Relaxed structures from a DFT study of the reaction Ru(cymene)(tmm)* → Ru(cyclo[C(C(CH3)2)CHCHC(CH3)CHCH])(tmm)* + H* on Ru(0001) precovered with 5.0 H per nm²

They can include metastable forms and reference structures, such as a clean host or a free molecule. Learned potentials proposed many of the starting structures, and made any amorphous part.

A slab (H8Ru100), relaxed in rev-vdW-DF2 with the first 50 atoms held:
108
Lattice="13.5531 0 0 -6.7765 11.7373 0 0 0 25" pbc="T T F"
Ru 0 1.565 6
Ru 2.711 1.565 6
Ru 5.421 1.565 6
Ru 8.132 1.565 6
Ru 10.842 1.565 6
Ru -1.355 3.912 6
Ru 1.355 3.912 6
Ru 4.066 3.912 6
Ru 6.777 3.912 6
Ru 9.487 3.912 6
Ru -2.711 6.26 6
Ru 0 6.26 6
Ru 2.711 6.26 6
Ru 5.421 6.26 6
Ru 8.132 6.26 6
Ru -4.066 8.607 6
Ru -1.355 8.607 6
Ru 1.355 8.607 6
Ru 4.066 8.607 6
Ru 6.776 8.607 6
Ru -5.421 10.955 6
Ru -2.711 10.955 6
Ru 0 10.955 6
Ru 2.711 10.955 6
Ru 5.421 10.955 6
Ru 1.355 0.782 8.138
Ru 4.066 0.782 8.138
Ru 6.777 0.782 8.138
Ru 9.487 0.782 8.138
Ru 12.198 0.782 8.138
Ru 0 3.13 8.138
Ru 2.711 3.13 8.138
Ru 5.421 3.13 8.138
Ru 8.132 3.13 8.138
Ru 10.843 3.13 8.138
Ru -1.355 5.477 8.138
Ru 1.355 5.477 8.138
Ru 4.066 5.477 8.138
Ru 6.777 5.477 8.138
Ru 9.487 5.477 8.138
Ru -2.711 7.825 8.138
Ru 0 7.825 8.138
Ru 2.711 7.825 8.138
Ru 5.421 7.825 8.138
Ru 8.132 7.825 8.138
Ru -4.066 10.172 8.138
Ru -1.355 10.172 8.138
Ru 1.355 10.172 8.138
Ru 4.066 10.172 8.138
Ru 6.777 10.172 8.138
Ru -1.354 3.913 10.247
Ru -0.002 1.568 10.265
Ru 2.714 1.565 10.273
Ru 5.425 1.567 10.268
Ru 8.131 1.561 10.28
Ru 10.843 1.563 10.273
Ru 1.359 3.909 10.271
Ru 4.065 3.917 10.256
Ru 6.769 3.91 10.273
Ru 9.488 3.908 10.261
Ru -2.71 6.256 10.271
Ru 0 6.261 10.272
Ru 2.713 6.261 10.274
Ru 5.42 6.26 10.271
Ru 8.133 6.261 10.279
Ru -4.066 8.608 10.27
Ru -1.351 8.61 10.274
Ru 1.361 8.613 10.264
Ru 4.067 8.605 10.274
Ru 6.772 8.612 10.264
Ru 2.709 10.948 10.267
Ru -5.421 10.953 10.264
Ru -2.71 10.954 10.276
Ru 0.005 10.951 10.256
Ru 5.424 10.953 10.273
Ru 12.201 0.752 12.334
Ru 2.728 3.148 12.349
Ru 1.381 5.488 12.333
Ru 4.067 5.483 12.331
Ru 6.77 5.479 12.335
Ru 0.037 7.816 12.35
Ru 2.713 7.824 12.333
Ru 5.425 7.821 12.332
Ru 1.352 10.175 12.331
Ru 4.069 10.17 12.332
Ru 6.767 10.168 12.334
Ru 1.343 0.781 12.366
Ru 4.088 0.788 12.354
Ru 6.761 0.755 12.352
Ru 9.511 0.757 12.351
Ru 0.001 3.131 12.369
Ru 5.396 3.136 12.35
Ru 8.134 3.148 12.373
Ru 10.846 3.129 12.37
Ru -1.34 5.467 12.371
Ru 9.451 5.474 12.351
Ru -2.704 7.821 12.399
Ru 8.097 7.826 12.351
Ru -4.075 10.179 12.374
Ru -1.329 10.192 12.354
H 1.337 2.36 13.43
H 6.76 2.36 13.409
H 9.507 2.356 13.427
H -1.33 7.033 13.432
H 9.465 7.041 13.422
H -2.705 9.382 13.416
H -4.098 11.731 13.427
H -1.351 3.904 13.46
